Relaxed surfaces of Be2Ge3O8 (C2/m)

Miller indices refer to the conventional cell with roughly a = 18.2 Å, b = 2.8 Å, c = 4.5 Å, beta = 96.9°. A slab's termination, or an adsorbate's site, needn't be the most stable one. Unless it was free, the lattice is the bulk crystal's, which may come from another functional.

A (100) slab (4 Be, 6 Ge and 16 O atoms), relaxed in r2SCAN:
26
Lattice="2.8426 0 0 0 4.4624 0 0 0 30.3983" pbc="T T F"
O 1.421 3.134 7.178
Be 0 2.459 7.283
O 0 0.942 7.62
Ge 1.421 0.057 8.444
O 0 3.622 9.326
O 1.421 1.406 9.833
Ge 0 2.271 10.694
O 1.421 3.132 11.554
O 0 0.912 12.046
Ge 1.421 0.035 12.911
O 0 3.636 13.765
O 1.421 1.39 14.26
Be 0 2.218 14.438
Be 1.421 1.231 15.96
O 0 2.059 16.139
O 1.421 4.275 16.634
Ge 0 3.414 17.488
O 1.421 2.536 18.352
O 0 0.317 18.844
Ge 1.421 1.177 19.704
O 0 2.043 20.566
O 1.421 4.289 21.073
Ge 0 3.392 21.955
O 1.421 2.507 22.778
Be 1.421 0.989 23.115
O 0 0.315 23.22
